Relaxed structures from a DFT study of these cases:
- H2O adsorbed on a full inhibitor layer of butanal (bound by butanal + H* → C4H9O*; 3.0 per nm²) on hydroxylated monoclinic ZrO2(-111), with 4.5 bridging OH per nm²
- the reaction C4H9O2* + H2O → C4H10O2 + OH* at a full inhibitor layer of butanal (bound by butanal + H* → C4H9O*; 3.0 per nm²) on hydroxylated monoclinic ZrO2(-111), with 4.5 bridging OH per nm²

They can include metastable forms and reference structures, such as a clean host or a free molecule. Learned potentials proposed many of the starting structures, and made any amorphous part.

A slab (C16H46O83Zr36), relaxed in r2SCAN+rVV10 with the first 45 atoms held:
181
Lattice="11.9703 0 0 -4.9808 11.1149 0 0 0 30" pbc="T T F"
H 0.136 2.003 6.001
H 6.455 5.707 6.001
H 0.808 9.414 6
H 7.439 2.711 6.131
H 1.79 6.416 6.131
H -3.862 10.115 6.135
O -0.314 2.757 6.399
O 6.005 6.461 6.4
O 0.357 10.167 6.4
O 7.946 3.331 6.665
O 2.297 7.037 6.664
O -3.355 10.739 6.665
O 10.665 0.424 7.316
O 5.014 4.129 7.315
O -0.636 7.834 7.316
O 4.149 0.677 7.63
O 8.146 0.699 7.563
Zr 9.684 2.355 7.648
O -1.501 4.382 7.631
O 2.496 4.404 7.561
Zr 4.033 6.059 7.648
O -3.155 8.109 7.562
O 4.819 8.087 7.63
Zr -1.617 9.764 7.648
Zr 3.741 2.632 8.046
Zr -1.91 6.337 8.046
Zr 4.411 10.042 8.046
Zr 6.226 0.108 8.101
Zr 0.575 3.813 8.1
Zr 6.894 7.518 8.101
O 1.751 2.014 8.175
O 8.07 5.719 8.178
O 2.42 9.424 8.178
Zr 0.501 0.4 8.405
Zr 6.821 4.106 8.405
Zr 1.17 7.811 8.405
O 5.89 2.14 8.743
O 0.24 5.845 8.743
O 6.559 9.55 8.743
O -0.659 2.231 9.026
O 5.661 5.936 9.027
O 0.01 9.641 9.027
O 8.57 3.07 9.241
O 2.919 6.775 9.241
O -2.731 10.48 9.241
O 3.799 3.027 9.985
O -1.851 6.729 9.985
O 4.475 10.429 9.985
O 6.676 0.185 10.307
O 1.033 3.888 10.318
O 7.351 7.601 10.311
O 0.247 0.316 10.54
O 6.562 4.025 10.539
O 0.916 7.726 10.543
Zr 5.544 2.039 10.867
Zr -0.102 5.743 10.865
Zr 6.231 9.441 10.853
O 4.242 0.461 11.031
O -1.399 4.165 11.044
O 4.916 7.877 11.033
Zr -0.26 2.329 11.145
Zr 6.054 6.037 11.155
Zr 0.402 9.743 11.151
Zr 8.617 3.545 11.252
Zr 2.974 7.253 11.256
Zr -2.68 10.956 11.267
O 9.753 1.732 11.422
O 4.105 5.44 11.443
O -1.551 9.148 11.432
Zr 8.425 0.168 11.567
Zr 2.792 3.852 11.591
Zr -2.861 7.574 11.589
O 1.803 1.856 11.891
O 8.126 5.576 11.862
O 2.475 9.277 11.869
O 7.305 1.989 12.059
O 1.668 5.698 12.081
O -3.998 9.404 12.085
O -1.126 6.609 12.448
O 4.512 2.882 12.46
O 5.211 10.326 12.456
O -0.18 2.776 13.17
O 6.135 6.56 13.168
O 0.486 10.247 13.16
O 8.972 3.647 13.434
O 3.328 7.388 13.481
O -2.356 11.083 13.492
O 8.106 0.085 13.674
O 2.46 3.753 13.71
O -3.214 7.467 13.71
Zr 1.537 1.765 14.047
O 6.541 3.913 14.036
Zr 7.855 5.468 13.987
Zr 2.186 9.199 14.008
O 0.91 7.607 14.201
O 0.238 0.181 14.312
Zr 7.699 2.095 14.321
Zr 2.075 5.772 14.3
Zr -1.085 7.031 14.442
Zr -3.58 9.469 14.36
Zr 5.221 10.753 14.395
Zr 4.567 3.323 14.458
Zr -1.273 3.624 14.648
O 0.125 5.153 14.595
O 5.755 1.49 14.671
Zr 5.052 7.323 14.707
O 6.407 8.901 14.734
Zr -0.589 11.017 14.726
O -1.491 9.034 14.766
O 9.744 1.635 14.92
O 4.115 5.337 14.862
O -2.371 5.448 15.115
O 3.288 1.76 15.185
O 3.941 9.243 15.167
O 0.408 2.556 15.74
O 6.695 6.191 15.744
O 1.106 10.006 15.712
O 7.716 2.729 16.305
H 5.869 4.699 16.34
O 2.079 6.331 16.359
H 7.186 6.687 16.409
O -3.416 9.78 16.41
H 1.593 10.501 16.376
O 5.59 3.778 16.556
H 0.531 6.701 16.675
O -0.464 6.858 16.705
H 3.749 8.199 16.779
O 4.139 7.308 16.869
O -1.42 10.849 16.931
H 6.624 11.09 16.925
H 3.034 0.548 16.982
C 0.112 2.899 17.028
O -1.205 3.585 16.968
H -0.85 6.005 16.953
H -1.669 8.862 16.978
H 10.174 0.981 17.181
H 10.043 2.958 17.157
C 6.751 3.15 17.186
C -2.319 9.704 17.214
C 3.081 6.379 17.293
H 5.69 1.319 17.356
H 0.782 3.693 17.391
H 3.618 5.428 17.366
H -2.934 7.023 17.587
C 11.085 0.602 17.659
H 7.171 3.942 17.827
H 1.379 8.419 17.767
C 0.043 1.761 18.028
C 6.203 2.012 18.03
H 7.999 0.835 18.147
H 1.064 1.389 18.167
H 7.4 8.688 18.433
C 2.55 6.829 18.647
H 2.814 8.973 18.619
H 5.171 9.985 18.578
H 5.445 2.424 18.705
C -3.098 7.144 18.661
C 1.989 8.25 18.659
C -2.688 9.678 18.685
C 7.278 1.292 18.835
H 1.759 6.122 18.921
C 5.722 10.881 18.873
H -0.258 2.199 18.988
H 8.179 6.363 18.983
C -3.648 8.527 18.995
H -3.153 10.63 18.962
H -2.137 6.963 19.15
H 8.643 2.933 19.291
H -1.768 9.579 19.271
H 6.812 0.471 19.387
H 3.343 6.726 19.395
H 6.604 10.556 19.426
H 10.075 0.337 19.559
C 8.005 2.213 19.811
H 0.288 7.847 19.929
C 1.149 8.519 19.9
H 0.77 9.542 19.912
H 8.056 8.566 20.056
H 7.291 2.784 20.409
H 8.636 1.653 20.502
H 1.727 8.362 20.815

A slab (C16H46O83Zr36), relaxed in r2SCAN+rVV10 with the first 45 atoms held:
181
Lattice="11.9703 0 0 -4.9808 11.1149 0 0 0 30" pbc="T T F"
H 0.136 2.003 6.001
H 6.455 5.707 6.001
H 0.808 9.414 6
H 7.439 2.711 6.131
H 1.79 6.416 6.131
H -3.862 10.115 6.135
O -0.314 2.757 6.399
O 6.005 6.461 6.4
O 0.357 10.167 6.4
O 7.946 3.331 6.665
O 2.297 7.037 6.664
O -3.355 10.739 6.665
O 10.665 0.424 7.316
O 5.014 4.129 7.315
O -0.636 7.834 7.316
O 4.149 0.677 7.63
O 8.146 0.699 7.563
Zr 9.684 2.355 7.648
O -1.501 4.382 7.631
O 2.496 4.404 7.561
Zr 4.033 6.059 7.648
O -3.155 8.109 7.562
O 4.819 8.087 7.63
Zr -1.617 9.764 7.648
Zr 3.741 2.632 8.046
Zr -1.91 6.337 8.046
Zr 4.411 10.042 8.046
Zr 6.226 0.108 8.101
Zr 0.575 3.813 8.1
Zr 6.894 7.518 8.101
O 1.751 2.014 8.175
O 8.07 5.719 8.178
O 2.42 9.424 8.178
Zr 0.501 0.4 8.405
Zr 6.821 4.106 8.405
Zr 1.17 7.811 8.405
O 5.89 2.14 8.743
O 0.24 5.845 8.743
O 6.559 9.55 8.743
O -0.659 2.231 9.026
O 5.661 5.936 9.027
O 0.01 9.641 9.027
O 8.57 3.07 9.241
O 2.919 6.775 9.241
O -2.731 10.48 9.241
O 3.799 3.026 9.986
O -1.847 6.733 9.985
O 4.476 10.435 9.983
O 6.674 0.186 10.307
O 1.034 3.889 10.316
O 7.352 7.602 10.311
O 0.245 0.318 10.54
O 6.562 4.024 10.539
O 0.916 7.724 10.543
Zr 5.544 2.039 10.866
Zr -0.099 5.744 10.866
Zr 6.228 9.441 10.852
O 4.24 0.463 11.028
O -1.401 4.168 11.031
O 4.915 7.875 11.027
Zr -0.261 2.335 11.15
Zr 6.055 6.037 11.153
Zr 0.4 9.742 11.15
Zr 8.619 3.548 11.252
Zr 2.974 7.247 11.256
Zr -2.683 10.962 11.264
O 9.757 1.733 11.433
O 4.107 5.437 11.44
O -1.551 9.152 11.437
Zr 8.425 0.17 11.562
Zr 2.79 3.85 11.593
Zr -2.857 7.573 11.588
O 1.795 1.862 11.892
O 8.13 5.577 11.856
O 2.478 9.277 11.858
O 7.307 1.991 12.058
O 1.67 5.689 12.084
O -3.998 9.406 12.08
O 4.511 2.877 12.464
O -1.122 6.604 12.454
O 5.196 10.312 12.452
O -0.171 2.832 13.171
O 6.147 6.56 13.163
O 0.49 10.254 13.16
O 8.979 3.66 13.438
O 3.348 7.387 13.475
O -2.357 11.096 13.483
O 8.096 0.079 13.671
O 2.456 3.757 13.716
O -3.212 7.471 13.706
O 6.547 3.906 14.038
Zr 7.862 5.471 13.983
Zr 2.199 9.193 13.984
Zr 1.521 1.776 14.055
O 0.935 7.601 14.124
O 0.22 0.188 14.244
Zr 7.7 2.094 14.313
Zr 2.083 5.769 14.309
Zr -3.591 9.48 14.334
Zr 5.21 10.758 14.389
Zr 4.571 3.32 14.458
Zr -1.078 7.031 14.452
O 5.758 1.469 14.682
Zr -1.271 3.647 14.668
O 0.129 5.193 14.678
Zr 5.063 7.328 14.703
O 6.407 8.908 14.73
Zr -0.609 11.021 14.71
O 4.131 5.333 14.84
O -1.505 9.047 14.757
O 9.738 1.638 14.882
O -2.364 5.466 15.115
O 3.284 1.763 15.183
O 3.934 9.241 15.165
O 0.374 2.526 15.737
O 6.706 6.185 15.74
O 1.053 9.908 15.743
O 7.722 2.688 16.312
H 5.919 4.686 16.331
O 2.12 6.245 16.403
H 7.206 6.656 16.416
H 0.148 8.341 16.433
O -3.446 9.902 16.368
H 1.537 10.434 16.389
O 5.614 3.773 16.552
O -0.195 7.435 16.583
H 0.65 6.905 16.658
O 4.163 7.282 16.844
H 3.724 8.151 16.788
H 6.459 10.915 16.792
H -1.772 8.884 16.94
H 3.066 0.576 16.994
C -0.016 2.75 17.037
H 9.913 2.78 17.038
O -1.325 3.42 16.954
O -1.417 10.858 16.955
H 10.009 0.821 17.084
C 6.752 3.112 17.189
H 3.755 5.348 17.242
C -2.375 9.75 17.193
H 5.629 1.318 17.304
C 3.172 6.275 17.275
C 10.918 0.413 17.539
H 0.627 3.512 17.495
H -2.788 6.996 17.515
C -0.105 1.544 17.949
H 7.181 3.882 17.85
C 6.16 1.973 18
H 7.905 0.722 18.102
H 0.909 1.147 18.054
H 0.16 5.513 18.215
H 7.385 8.598 18.26
H 4.988 9.775 18.407
C -3.066 7.104 18.566
H 5.41 2.395 18.678
C 2.782 6.605 18.706
H 2.209 7.542 18.713
C -2.765 9.657 18.654
C 5.55 10.656 18.727
C 7.195 1.188 18.795
H 8.211 6.294 18.809
H -0.393 1.927 18.936
C -3.694 8.459 18.879
H 2.355 4.521 19.046
H -3.26 10.579 18.974
H -2.152 6.94 19.141
H 3.715 6.791 19.245
H 6.688 0.372 19.32
H 8.618 2.762 19.305
C 0.482 5.585 19.253
H -1.852 9.547 19.25
H 6.43 10.308 19.266
H 9.912 0.1 19.43
C 1.994 5.492 19.409
H 0.12 6.542 19.636
C 7.951 2.052 19.802
H -0.021 4.791 19.812
H 7.937 8.467 19.92
H 7.254 2.632 20.414
H 8.557 1.448 20.479
H 2.235 5.519 20.475

A slab (C16H44O82Zr36), relaxed in r2SCAN+rVV10 with the first 45 atoms held:
178
Lattice="11.9703 0 0 -4.9808 11.1149 0 0 0 30" pbc="T T F"
H 0.136 2.003 6.001
H 6.455 5.707 6.001
H 0.808 9.414 6
H 7.439 2.711 6.131
H 1.79 6.416 6.131
H -3.862 10.115 6.135
O -0.314 2.757 6.399
O 6.005 6.461 6.4
O 0.357 10.167 6.4
O 7.946 3.331 6.665
O 2.297 7.037 6.664
O -3.355 10.739 6.665
O 10.665 0.424 7.316
O 5.014 4.129 7.315
O -0.636 7.834 7.316
O 4.149 0.677 7.63
O 8.146 0.699 7.563
Zr 9.684 2.355 7.648
O -1.501 4.382 7.631
O 2.496 4.404 7.561
Zr 4.033 6.059 7.648
O -3.155 8.109 7.562
O 4.819 8.087 7.63
Zr -1.617 9.764 7.648
Zr 3.741 2.632 8.046
Zr -1.91 6.337 8.046
Zr 4.411 10.042 8.046
Zr 6.226 0.108 8.101
Zr 0.575 3.813 8.1
Zr 6.894 7.518 8.101
O 1.751 2.014 8.175
O 8.07 5.719 8.178
O 2.42 9.424 8.178
Zr 0.501 0.4 8.405
Zr 6.821 4.106 8.405
Zr 1.17 7.811 8.405
O 5.89 2.14 8.743
O 0.24 5.845 8.743
O 6.559 9.55 8.743
O -0.659 2.231 9.026
O 5.661 5.936 9.027
O 0.01 9.641 9.027
O 8.57 3.07 9.241
O 2.919 6.775 9.241
O -2.731 10.48 9.241
O 3.792 3.025 9.989
O -1.845 6.729 9.979
O 4.473 10.433 9.984
O 6.673 0.183 10.309
O 1.038 3.885 10.316
O 7.344 7.601 10.303
O 0.248 0.322 10.54
O 6.56 4.022 10.538
O 0.915 7.723 10.543
Zr -0.081 5.731 10.847
Zr 5.54 2.041 10.867
Zr 6.222 9.443 10.85
O 4.243 0.46 11.038
O -1.395 4.168 11.038
O 4.912 7.875 11.036
Zr -0.26 2.331 11.157
Zr 8.621 3.546 11.25
Zr 6.049 6.033 11.152
Zr 0.401 9.742 11.154
Zr 2.969 7.246 11.266
Zr -2.681 10.962 11.269
O 9.758 1.732 11.432
O 4.103 5.438 11.442
O -1.554 9.147 11.433
Zr 8.422 0.166 11.567
Zr 2.789 3.855 11.612
Zr -2.878 7.581 11.558
O 8.133 5.575 11.844
O 1.8 1.857 11.909
O 2.473 9.273 11.874
O 7.309 1.989 12.054
O 1.661 5.693 12.089
O -4.002 9.411 12.07
O -1.119 6.612 12.423
O 4.511 2.885 12.463
O 5.206 10.322 12.45
O -0.167 2.823 13.18
O 6.151 6.558 13.156
O 0.476 10.224 13.17
O 8.984 3.657 13.437
O 3.326 7.381 13.491
O -2.344 11.072 13.5
O 8.104 0.077 13.67
O 2.461 3.76 13.739
O -3.208 7.473 13.666
O 6.555 3.904 14.032
Zr 7.859 5.47 13.975
Zr 2.198 9.196 14.019
Zr 1.536 1.77 14.07
O 0.915 7.606 14.24
O 0.238 0.184 14.28
Zr 7.707 2.09 14.312
Zr -3.573 9.465 14.341
Zr 2.088 5.782 14.379
Zr -1.076 7.012 14.355
Zr 5.226 10.752 14.388
Zr 4.578 3.317 14.461
O 5.758 1.479 14.659
Zr -1.272 3.64 14.669
O 0.114 5.202 14.685
Zr 5.067 7.32 14.703
O 6.421 8.9 14.715
Zr -0.582 11.006 14.739
O 4.166 5.327 14.836
O -1.488 8.996 14.803
O 9.752 1.631 14.889
O -2.361 5.487 15.101
O 3.294 1.749 15.198
O 3.955 9.239 15.167
O 6.724 6.182 15.727
O 1.122 10.017 15.712
O 0.391 2.552 15.752
O 7.741 2.691 16.303
H 5.925 4.67 16.34
O 2.224 6.321 16.369
H 7.211 6.658 16.408
O -3.432 9.842 16.376
H 1.605 10.484 16.399
O 5.632 3.754 16.559
H 3.864 8.169 16.825
O 4.283 7.29 16.877
H 3.041 0.553 16.997
C 0.022 2.844 17.044
O -1.311 3.47 16.952
H -1.74 8.865 16.99
O -1.43 10.841 16.971
H 6.564 10.955 16.991
H 10.131 0.896 17.107
H 9.952 2.807 17.061
C 6.778 3.101 17.19
C -2.374 9.725 17.217
H 5.796 1.22 17.32
H 3.787 5.379 17.303
C 3.228 6.323 17.281
H 0.563 7.846 17.282
H 0.645 3.654 17.446
H -2.926 7.045 17.534
C 11.004 0.525 17.656
H 7.201 3.871 17.858
C -0.029 1.683 18.016
C 6.232 1.947 18.012
H 0.995 1.315 18.135
C 0.635 8.092 18.341
H 7.287 8.71 18.263
H 2.656 8.828 18.254
H 7.089 1.465 18.496
H 4.309 2.734 18.538
H 0.201 9.084 18.487
C 8.734 7.147 18.579
H 4.964 10.003 18.622
C 2.77 6.704 18.683
C -2.813 9.675 18.669
H 7.992 6.369 18.776
C 2.086 8.067 18.805
H 0.04 7.37 18.907
C -3.804 8.529 18.888
H -3.279 10.626 18.946
C 5.538 10.892 18.893
H -0.317 2.107 18.985
H 2.085 5.921 19.024
C 5.198 2.356 19.052
H -2.359 6.926 19.191
H 3.651 6.663 19.33
H -1.932 9.542 19.305
H 4.452 0.355 19.386
H 9.879 0.418 19.506
H 6.372 10.567 19.517
H 5.586 3.194 19.644
H 2.135 8.383 19.852
H 7.823 8.551 19.927
C 4.82 1.201 19.97
H 5.684 0.855 20.544
H 4.041 1.487 20.68

A slab (C12H36O81Zr36), relaxed in r2SCAN+rVV10 with the first 45 atoms held:
165
Lattice="11.9703 0 0 -4.9808 11.1149 0 0 0 30" pbc="T T F"
H 0.136 2.003 6.001
H 6.455 5.707 6.001
H 0.808 9.414 6
H 7.439 2.711 6.131
H 1.79 6.416 6.131
H -3.862 10.115 6.135
O -0.314 2.757 6.399
O 6.005 6.461 6.4
O 0.357 10.167 6.4
O 7.946 3.331 6.665
O 2.297 7.037 6.664
O -3.355 10.739 6.665
O 10.665 0.424 7.316
O 5.014 4.129 7.315
O -0.636 7.834 7.316
O 4.149 0.677 7.63
O 8.146 0.699 7.563
Zr 9.684 2.355 7.648
O -1.501 4.382 7.631
O 2.496 4.404 7.561
Zr 4.033 6.059 7.648
O -3.155 8.109 7.562
O 4.819 8.087 7.63
Zr -1.617 9.764 7.648
Zr 3.741 2.632 8.046
Zr -1.91 6.337 8.046
Zr 4.411 10.042 8.046
Zr 6.226 0.108 8.101
Zr 0.575 3.813 8.1
Zr 6.894 7.518 8.101
O 1.751 2.014 8.175
O 8.07 5.719 8.178
O 2.42 9.424 8.178
Zr 0.501 0.4 8.405
Zr 6.821 4.106 8.405
Zr 1.17 7.811 8.405
O 5.89 2.14 8.743
O 0.24 5.845 8.743
O 6.559 9.55 8.743
O -0.659 2.231 9.026
O 5.661 5.936 9.027
O 0.01 9.641 9.027
O 8.57 3.07 9.241
O 2.919 6.775 9.241
O -2.731 10.48 9.241
O 3.786 3.004 9.986
O -1.86 6.702 9.988
O 4.468 10.414 9.986
O 6.672 0.176 10.307
O 1.025 3.883 10.31
O 7.345 7.586 10.315
O 0.249 0.317 10.539
O 6.564 4.023 10.535
O 0.915 7.723 10.54
Zr -0.091 5.732 10.848
Zr 5.55 2.032 10.851
Zr 6.225 9.44 10.853
O 4.251 0.466 11.084
O -1.396 4.165 11.085
O 4.925 7.875 11.087
Zr -0.262 2.322 11.153
Zr 6.05 6.026 11.159
Zr 0.403 9.73 11.159
Zr 8.615 3.536 11.269
Zr 2.967 7.246 11.273
Zr -2.68 10.949 11.268
O 9.749 1.731 11.415
O 4.086 5.446 11.399
O -1.565 9.138 11.405
Zr 8.424 0.165 11.566
Zr 2.775 3.876 11.583
Zr -2.879 7.566 11.581
O 1.808 1.852 11.899
O 8.118 5.548 11.899
O 2.48 9.265 11.889
O 7.295 1.991 12.06
O 1.65 5.698 12.077
O -4 9.402 12.074
O 4.568 3.003 12.422
O -1.097 6.647 12.432
O 5.235 10.366 12.438
O -0.2 2.75 13.184
O 6.094 6.413 13.193
O 0.446 10.122 13.171
O 8.917 3.603 13.49
O 3.298 7.34 13.516
O -2.358 11.05 13.509
O 8.127 0.059 13.654
O 2.448 3.743 13.688
O -3.222 7.444 13.68
Zr 2.178 9.179 14.045
Zr 1.538 1.754 14.055
Zr 7.825 5.44 14.057
O 0.247 0.175 14.363
O 5.671 1.444 14.427
Zr 7.677 1.994 14.39
Zr 4.555 3.284 14.384
Zr 2.086 5.744 14.398
Zr -1.081 6.983 14.376
O 0.925 7.588 14.394
Zr -3.579 9.439 14.352
Zr 5.232 10.729 14.386
O 6.591 3.838 14.534
O 0.096 5.165 14.61
O 6.393 8.891 14.612
Zr -1.277 3.598 14.672
Zr 5.062 7.293 14.739
Zr -0.584 10.973 14.745
O -1.496 8.966 14.816
O 4.153 5.272 14.865
O 9.761 1.643 15
O -2.366 5.453 15.123
O 3.293 1.774 15.197
O 3.969 9.222 15.154
O 0.46 2.591 15.727
O 6.778 6.362 15.732
O 1.172 10.143 15.705
H 1.674 10.894 16.108
H 7.273 6.915 16.346
O 7.444 1.395 16.361
O 2.145 6.016 16.44
O -3.503 9.653 16.412
H 8.288 1.27 16.804
O 4.103 7.229 16.825
H 3.632 8.079 16.841
O -1.536 10.804 16.888
H 2.935 0.512 16.961
C 0.285 3.066 17
O -1.06 3.687 16.993
H 0.699 7.9 17.143
H -1.751 8.822 17.061
H 10.531 1.128 17.217
H 0.953 3.912 17.208
C -2.42 9.668 17.233
H 11.9 0.057 17.277
H 3.851 5.291 17.303
C 3.184 6.163 17.297
H 10.289 3.063 17.392
H -2.987 7.048 17.783
C 11.368 0.82 17.856
C 0.333 2.015 18.091
H 1.373 1.689 18.192
C 0.629 7.914 18.23
H 0.008 7.069 18.54
H 2.625 8.67 18.51
H 0.127 8.839 18.517
H 7.263 8.764 18.475
C 2.744 6.512 18.712
C -2.817 9.747 18.696
C -3.239 7.227 18.832
C 2.006 7.841 18.879
H -3.278 10.72 18.889
H 0.087 2.519 19.033
H 5.231 10.459 18.951
C 10.825 0.225 19.149
H 2.101 5.693 19.052
H 8.006 6.466 19.125
C -3.794 8.629 19.063
H 3.637 6.506 19.345
H -1.912 9.686 19.309
H -2.327 7.062 19.41
H 10.207 0.948 19.689
H 6.65 11.034 19.82
H 1.907 8.026 19.954
H 7.891 8.736 20.114

A molecule (C4H10O2), relaxed in r2SCAN+rVV10:
16
C4H10O2
O 2.49 0.661 -0.898
H 0.833 1.662 -2.435
C -1.611 -1.077 1.29
C -1.001 0.033 0.445
C 0.46 -0.235 0.108
C 1.11 0.871 -0.696
O 0.423 0.955 -1.927
H -1.074 -1.193 2.235
H -1.567 -2.035 0.767
H -2.657 -0.873 1.524
H -1.565 0.153 -0.482
H -1.076 0.987 0.979
H 0.545 -1.164 -0.469
H 1.043 -0.365 1.024
H 1.058 1.827 -0.161
H 2.589 -0.207 -1.305

A slab (C12H36O81Zr36), relaxed in r2SCAN+rVV10 with the first 45 atoms held:
165
Lattice="11.9703 0 0 -4.9808 11.1149 0 0 0 30" pbc="T T F"
H 0.136 2.003 6.001
H 6.455 5.707 6.001
H 0.808 9.414 6
H 7.439 2.71 6.131
H 1.79 6.416 6.131
H -3.862 10.115 6.135
O -0.314 2.757 6.399
O 6.005 6.461 6.4
O 0.357 10.167 6.4
O 7.946 3.331 6.665
O 2.297 7.037 6.664
O -3.355 10.739 6.665
O 10.665 0.424 7.316
O 5.014 4.129 7.315
O -0.636 7.834 7.316
O 4.15 0.677 7.63
O 8.146 0.699 7.563
Zr 9.684 2.355 7.648
O -1.501 4.382 7.631
O 2.496 4.404 7.561
Zr 4.033 6.059 7.648
O -3.154 8.109 7.562
O 4.819 8.087 7.63
Zr -1.617 9.764 7.648
Zr 3.741 2.632 8.046
Zr -1.91 6.337 8.046
Zr 4.411 10.042 8.046
Zr 6.226 0.108 8.101
Zr 0.575 3.813 8.1
Zr 6.894 7.518 8.101
O 1.75 2.014 8.175
O 8.07 5.719 8.178
O 2.42 9.424 8.178
Zr 0.501 0.4 8.405
Zr 6.821 4.106 8.405
Zr 1.17 7.811 8.405
O 5.89 2.14 8.743
O 0.24 5.845 8.743
O 6.559 9.55 8.743
O -0.659 2.231 9.026
O 5.661 5.936 9.027
O 0.01 9.641 9.027
O 8.57 3.07 9.241
O 2.919 6.775 9.241
O -2.731 10.48 9.241
O 3.795 3.014 9.989
O -1.846 6.732 9.976
O 4.463 10.423 9.986
O 6.68 0.189 10.315
O 1.034 3.882 10.316
O 7.342 7.599 10.301
O 0.246 0.323 10.542
O 6.559 4.015 10.541
O 0.916 7.727 10.541
Zr -0.084 5.733 10.843
Zr 6.223 9.443 10.845
Zr 5.554 2.031 10.852
O 4.244 0.464 11.032
O -1.397 4.168 11.033
O 4.916 7.869 11.053
Zr -0.274 2.333 11.18
Zr 6.049 6.032 11.151
Zr 0.4 9.743 11.159
Zr 8.622 3.551 11.254
Zr 2.969 7.242 11.274
Zr -2.683 10.965 11.272
O 9.743 1.73 11.419
O 4.097 5.427 11.431
O -1.548 9.152 11.443
Zr 8.423 0.163 11.584
Zr 2.77 3.861 11.59
Zr -2.879 7.581 11.556
O 8.123 5.578 11.85
O 1.792 1.859 11.91
O 2.469 9.262 11.888
O 7.301 1.997 12.097
O 1.653 5.695 12.082
O -3.997 9.411 12.062
O -1.113 6.623 12.41
O 5.208 10.325 12.435
O 4.528 2.887 12.45
O -0.207 2.803 13.207
O 6.125 6.488 13.167
O 0.5 10.279 13.171
O 8.977 3.662 13.412
O 3.323 7.342 13.502
O -2.331 11.071 13.506
O 8.104 0.055 13.684
O 2.455 3.761 13.7
O -3.202 7.472 13.655
Zr 7.861 5.47 14.001
Zr 2.212 9.185 14.034
Zr 1.513 1.774 14.065
O 6.555 3.894 14.227
O 0.256 0.162 14.291
Zr 7.75 2.091 14.336
Zr -1.071 7.001 14.343
O 0.921 7.601 14.272
Zr -3.557 9.458 14.341
Zr 4.568 3.304 14.39
Zr 2.074 5.761 14.39
Zr 5.242 10.703 14.379
O 0.103 5.183 14.672
Zr 5.085 7.281 14.731
O 6.431 8.87 14.672
Zr -0.564 11.011 14.746
O 5.807 1.513 14.792
O 9.803 1.557 14.833
Zr -1.342 3.611 14.755
O -1.473 8.995 14.815
O 4.153 5.267 14.898
O -2.351 5.514 15.1
O 3.306 1.77 15.176
O 3.975 9.187 15.158
O 6.792 6.267 15.716
O 1.121 10.018 15.723
O 0.415 2.551 15.754
O 8.407 3.1 16.106
H 7.277 6.81 16.346
H 7.855 3.821 16.432
O 2.217 6.332 16.386
H 0.885 9.371 16.397
O -3.462 9.775 16.39
H 3.873 8.156 16.833
O 4.284 7.274 16.898
O -1.456 10.806 16.949
H 3.031 0.524 17.016
O -1.066 3.678 17.031
H -1.766 8.828 17.023
H 11.606 -0.001 17.072
C 0.202 2.949 17.055
H 10.248 1.114 17.201
H 10.138 3.111 17.248
C -2.401 9.695 17.228
H 3.775 5.369 17.311
C 3.224 6.319 17.296
H 0.933 3.713 17.355
H 0.493 7.629 17.377
C 11.109 0.709 17.744
H -2.918 7.027 17.668
C 0.132 1.829 18.072
H 1.142 1.422 18.185
H 2.597 8.806 18.204
H 7.275 8.711 18.336
C 0.6 8.021 18.392
H 0.154 9.016 18.451
C 2.769 6.698 18.7
C 8.733 7.167 18.706
C -2.827 9.698 18.684
H 5 10.253 18.734
C 2.067 8.053 18.803
H 7.992 6.395 18.923
H -3.301 10.656 18.919
H -0.119 2.292 19.034
H 0.027 7.36 19.046
C -3.81 8.558 18.96
C 5.633 11.105 18.993
H 2.096 5.909 19.053
H 3.654 6.679 19.342
H -2.364 6.973 19.334
H -1.94 9.605 19.318
H 10.027 0.664 19.623
H 6.462 10.727 19.595
H 2.141 8.412 19.833
H 7.825 8.623 20
